Relaxed structures: R-3m B(10-11) on C2/m Lu2Si2O7(010)

3 cells of B(10-11) on 2 of Lu2Si2O7(010), with [1-210] along [001]; the film is strained by +0.0% and −4.8% in the plane and +0.7% along its normal. The learned potential PET-MAD placed the film on the substrate, for up to three pairs of terminations. DFT then relaxed up to 6 Å on each side of the interface, with the rest of the substrate held and the rest of the film rigid, and the same atoms of each slab alone.

The interface (B144Lu20O70Si20), relaxed in r2SCAN+rVV10:
254
Lattice="4.6994 0 0 1.882 13.1031 0 0 0 50.4" pbc="T T F"
O 0.819 1.763 6.884
Lu 3.992 3.27 6.879
O 2.48 4.79 6.883
O 4.11 8.315 6.884
Lu 2.583 9.822 6.879
O 5.77 11.341 6.883
Si 1.604 1.431 8.245
Si 1.688 5.116 8.243
Si 4.895 7.983 8.245
Si 4.979 11.668 8.243
O 0.942 6.55 8.268
O 4.232 13.101 8.268
O 2.877 2.465 8.41
O 5.115 4.083 8.405
O 1.468 9.016 8.41
O 3.707 10.635 8.405
O 0.686 1.53 9.612
O 2.604 5.016 9.612
O 3.977 8.082 9.612
O 5.895 11.568 9.612
Lu 3.998 3.276 10.093
Lu 2.589 9.828 10.093
Lu 4.698 0 11
Lu 3.289 6.551 11
O 3.292 1.712 11.418
O 4.697 4.839 11.418
O 1.883 8.264 11.418
O 3.289 11.391 11.418
O 1.165 0.741 12.752
Si 2.373 1.824 12.752
O 1.645 3.276 12.752
Si 0.917 4.728 12.752
O 2.125 5.811 12.752
O 4.456 7.293 12.752
Si 5.664 8.375 12.752
O 4.936 9.827 12.752
Si 4.208 11.28 12.752
O 5.416 12.362 12.752
O 3.3 1.722 14.091
O 4.69 4.83 14.091
O 1.892 8.273 14.091
O 3.281 11.382 14.091
Lu 0 0 14.436
Lu 3.291 6.552 14.436
Lu 3.995 3.276 15.436
Lu 2.586 9.827 15.436
O 0.695 1.554 15.781
O 2.596 4.997 15.781
O 3.985 8.106 15.781
O 5.887 11.549 15.781
O 2.35 0 17.12
Si 1.622 1.452 17.12
O 2.829 2.535 17.12
O 5.16 4.017 17.12
Si 1.669 5.099 17.12
O 0.941 6.552 17.12
Si 4.913 8.004 17.12
O 1.421 9.086 17.12
O 3.752 10.568 17.12
Si 4.959 11.651 17.12
O 0.695 1.554 18.459
O 2.596 4.997 18.459
O 3.985 8.106 18.459
O 5.887 11.549 18.459
Lu 3.995 3.276 18.804
Lu 2.586 9.827 18.804
Lu 0 0 19.804
Lu 3.291 6.552 19.804
O 3.3 1.722 20.149
O 4.69 4.83 20.149
O 1.892 8.273 20.149
O 3.281 11.382 20.149
O 1.165 0.741 21.488
Si 2.373 1.824 21.488
O 1.645 3.276 21.488
Si 0.917 4.728 21.488
O 2.125 5.811 21.488
O 4.456 7.293 21.488
Si 5.664 8.375 21.488
O 4.936 9.827 21.488
Si 4.208 11.28 21.488
O 5.416 12.362 21.488
O 3.294 1.702 22.824
O 4.669 4.8 22.804
O 1.913 8.303 22.804
O 3.292 11.407 22.826
Lu 4.699 0.001 23.169
Lu 3.287 6.546 23.223
Lu 3.993 3.255 24.149
Lu 2.605 9.844 24.137
O 0.632 1.507 24.6
O 2.751 4.942 24.641
O 3.868 8.167 24.585
O 5.952 11.579 24.581
O 0.951 6.548 25.041
Si 4.981 7.864 25.731
O 2.762 2.481 25.814
O 5.165 4.098 25.807
Si 1.615 5.247 25.768
O 1.444 8.996 25.798
O 3.846 10.579 25.832
Si 1.578 1.382 25.919
Si 5.019 11.692 25.908
O 4.231 13.084 25.938
O 0.46 1.377 27.186
O 2.162 5.709 27.226
O 4.365 7.451 27.173
O 6.137 11.677 27.165
Lu 4.095 3.164 27.371
Lu 2.516 9.895 27.378
B 1.758 12.232 28.533
B 0.145 0.796 28.553
B 2.161 5.177 28.574
B 4.43 7.874 28.553
B 2.126 3.46 28.675
B 4.464 9.591 28.746
B 3.389 13.033 29.147
B 3.22 0.004 29.155
B 0.722 4.329 29.246
B 5.878 8.718 29.247
B 3.642 4.415 29.293
B 2.954 8.643 29.312
B 3.853 1.417 30.01
B 3.088 2.914 30.043
B 3.609 7.254 30.04
B 5.3 7.254 30.025
B 2.758 11.598 29.975
B 5.753 11.663 30.024
B 0.848 1.35 30.054
B 1.381 2.897 30.085
B 1.305 5.758 30.073
B 2.981 5.765 30.083
B 3.52 10.109 30.119
B 5.211 10.12 30.154
B 3.305 13.034 30.92
B 5.19 13.068 30.936
B 0.779 4.297 31.007
B 3.59 4.348 31.007
B 3.013 8.646 31.024
B 5.824 8.688 31.002
B 1.922 12.105 31.444
B 4.709 0.786 31.501
B 2.229 3.373 31.502
B 2.163 5.165 31.544
B 4.448 7.728 31.476
B 4.392 9.518 31.592
B 2.347 0.517 32.628
B 4.535 4.886 32.642
B 2.031 9.248 32.649
B 2.303 2.289 32.736
B 4.498 6.655 32.736
B 1.986 11.034 32.721
B 0.918 1.357 33.231
B 3.734 1.385 33.225
B 3.112 5.725 33.231
B 1.228 5.753 33.225
B 3.422 10.12 33.225
B 5.306 10.093 33.231
B 0.704 4.256 34.082
B 3.705 4.27 34.08
B 2.898 8.623 34.082
B 5.899 8.638 34.08
B 3.393 13.005 34.08
B 5.092 12.991 34.082
B 3.138 2.739 34.17
B 1.44 2.762 34.169
B 3.633 7.13 34.169
B 5.332 7.106 34.17
B 2.826 11.474 34.17
B 5.827 11.498 34.169
B 0.913 1.259 35.023
B 3.732 1.286 35.017
B 3.107 5.627 35.023
B 1.226 5.654 35.017
B 3.42 10.021 35.017
B 5.301 9.994 35.023
B 2.343 0.358 35.523
B 4.537 4.725 35.523
B 2.031 9.093 35.523
B 2.301 2.155 35.599
B 4.495 6.523 35.599
B 1.989 10.891 35.599
B 4.647 1.837 36.692
B 2.141 6.204 36.692
B 4.335 10.572 36.692
B 4.608 3.637 36.768
B 2.102 8.004 36.768
B 4.296 12.372 36.768
B 1.336 2.735 37.268
B 3.219 2.708 37.273
B 3.53 7.103 37.268
B 5.413 7.075 37.273
B 2.908 11.443 37.273
B 5.724 11.471 37.268
B 0.812 1.239 38.124
B 3.813 1.253 38.123
B 1.307 5.62 38.123
B 3.006 5.606 38.124
B 3.501 9.988 38.123
B 5.2 9.974 38.124
B 0.74 4.089 38.213
B 3.741 4.113 38.212
B 1.235 8.48 38.212
B 2.934 8.457 38.213
B 3.429 12.848 38.212
B 5.128 12.824 38.213
B 1.334 2.636 39.06
B 3.215 2.609 39.065
B 3.528 7.004 39.06
B 5.408 6.977 39.065
B 2.903 11.345 39.065
B 5.722 11.372 39.06
B 4.645 1.694 39.546
B 2.14 6.062 39.546
B 4.333 10.43 39.546
B 4.606 3.494 39.631
B 2.1 7.862 39.631
B 4.294 12.23 39.631
B 2.258 3.178 40.706
B 4.452 7.545 40.706
B 1.946 11.913 40.706
B 4.723 0.584 40.774
B 2.218 4.951 40.774
B 4.412 9.319 40.774
B 0.828 4.019 41.267
B 3.654 4.046 41.262
B 3.022 8.386 41.267
B 5.848 8.414 41.262
B 3.342 12.781 41.262
B 5.215 12.754 41.267
B 1.419 2.581 42.126
B 3.128 2.561 42.139
B 3.612 6.949 42.126
B 5.321 6.928 42.139
B 2.816 11.296 42.139
B 5.806 11.316 42.126
B 0.872 1.06 42.196
B 3.85 1.087 42.21
B 3.066 5.428 42.196
B 1.344 5.454 42.21
B 3.538 9.822 42.21
B 5.259 9.796 42.196
B 0.743 3.972 43.079
B 3.733 4 43.075
B 2.937 8.34 43.079
B 1.228 8.367 43.075
B 3.422 12.735 43.075
B 5.131 12.707 43.079
B 4.734 0.423 43.52
B 2.251 3.191 43.453
B 2.228 4.791 43.52
B 4.445 7.559 43.453
B 4.422 9.158 43.52
B 1.939 11.927 43.453

The strained slab of R-3m B(10-11) alone (B144), relaxed in r2SCAN+rVV10:
144
Lattice="4.6994 0 0 1.882 13.1031 0 0 0 28" pbc="T T F"
B 4.704 0.735 6.644
B 2.232 3.515 6.592
B 2.199 5.103 6.644
B 4.426 7.883 6.592
B 4.393 9.471 6.644
B 1.92 12.251 6.592
B 0.735 4.304 7.032
B 3.693 4.33 7.029
B 2.929 8.672 7.032
B 5.887 8.698 7.029
B 5.122 13.04 7.032
B 3.382 13.066 7.029
B 1.394 2.877 7.913
B 3.119 2.862 7.915
B 3.588 7.244 7.913
B 5.313 7.23 7.915
B 2.808 11.597 7.915
B 5.782 11.612 7.913
B 0.833 1.355 7.964
B 3.823 1.368 7.964
B 1.318 5.736 7.964
B 3.027 5.723 7.964
B 3.511 10.103 7.964
B 5.221 10.09 7.964
B 3.629 4.302 8.846
B 5.822 8.67 8.846
B 3.317 13.037 8.846
B 0.799 4.271 8.85
B 2.992 8.638 8.85
B 5.186 13.006 8.85
B 2.239 3.363 9.34
B 4.432 7.73 9.34
B 1.927 12.098 9.34
B 4.701 0.755 9.416
B 2.195 5.122 9.416
B 4.389 9.49 9.416
B 2.342 0.493 10.498
B 4.536 4.86 10.498
B 2.03 9.228 10.498
B 2.303 2.27 10.59
B 4.497 6.638 10.59
B 1.991 11.006 10.59
B 0.919 1.335 11.086
B 3.735 1.363 11.081
B 1.229 5.731 11.081
B 3.112 5.703 11.086
B 3.423 10.098 11.081
B 5.306 10.071 11.086
B 0.705 4.234 11.938
B 3.706 4.248 11.936
B 2.899 8.602 11.938
B 5.9 8.616 11.936
B 3.394 12.983 11.936
B 5.093 12.969 11.938
B 1.44 2.74 12.025
B 3.139 2.717 12.026
B 3.634 7.108 12.025
B 5.333 7.084 12.026
B 2.827 11.452 12.026
B 5.828 11.476 12.025
B 0.914 1.237 12.879
B 3.732 1.264 12.873
B 1.227 5.632 12.873
B 3.107 5.605 12.879
B 3.421 9.999 12.873
B 5.301 9.972 12.879
B 2.343 0.336 13.379
B 4.537 4.703 13.379
B 2.032 9.071 13.379
B 2.302 2.133 13.455
B 4.495 6.501 13.455
B 1.99 10.869 13.455
B 4.648 1.815 14.548
B 2.142 6.182 14.548
B 4.336 10.55 14.548
B 4.609 3.615 14.623
B 2.103 7.982 14.623
B 4.297 12.35 14.623
B 1.337 2.713 15.123
B 3.22 2.686 15.129
B 3.53 7.081 15.123
B 5.414 7.053 15.129
B 2.908 11.421 15.129
B 5.724 11.449 15.123
B 0.813 1.217 15.98
B 3.814 1.231 15.978
B 1.308 5.598 15.978
B 3.007 5.584 15.98
B 3.502 9.966 15.978
B 5.2 9.952 15.98
B 0.741 4.067 16.069
B 3.742 4.091 16.067
B 2.935 8.435 16.069
B 1.236 8.458 16.067
B 3.43 12.826 16.067
B 5.128 12.802 16.069
B 1.335 2.614 16.916
B 3.215 2.587 16.921
B 3.528 6.982 16.916
B 5.409 6.955 16.921
B 2.903 11.323 16.921
B 5.722 11.35 16.916
B 4.646 1.673 17.402
B 2.14 6.04 17.402
B 4.334 10.408 17.402
B 4.606 3.472 17.487
B 2.101 7.84 17.487
B 4.294 12.208 17.487
B 4.724 0.562 18.63
B 2.258 3.156 18.561
B 2.218 4.929 18.63
B 4.452 7.524 18.561
B 4.412 9.297 18.63
B 1.947 11.891 18.561
B 0.828 3.997 19.122
B 3.655 4.024 19.118
B 3.022 8.365 19.122
B 5.849 8.392 19.118
B 5.216 12.732 19.122
B 3.343 12.759 19.118
B 3.128 2.539 19.994
B 1.419 2.559 19.982
B 3.613 6.927 19.982
B 5.322 6.906 19.994
B 2.817 11.274 19.994
B 5.807 11.294 19.982
B 0.872 1.038 20.052
B 3.851 1.065 20.066
B 1.345 5.432 20.066
B 3.066 5.406 20.052
B 3.539 9.8 20.066
B 5.26 9.774 20.052
B 0.744 3.95 20.935
B 3.734 3.978 20.93
B 1.229 8.345 20.93
B 2.938 8.318 20.935
B 3.422 12.713 20.93
B 5.132 12.685 20.935
B 2.252 3.169 21.309
B 4.446 7.537 21.309
B 1.94 11.905 21.309
B 4.735 0.401 21.376
B 2.229 4.769 21.376
B 4.423 9.136 21.376
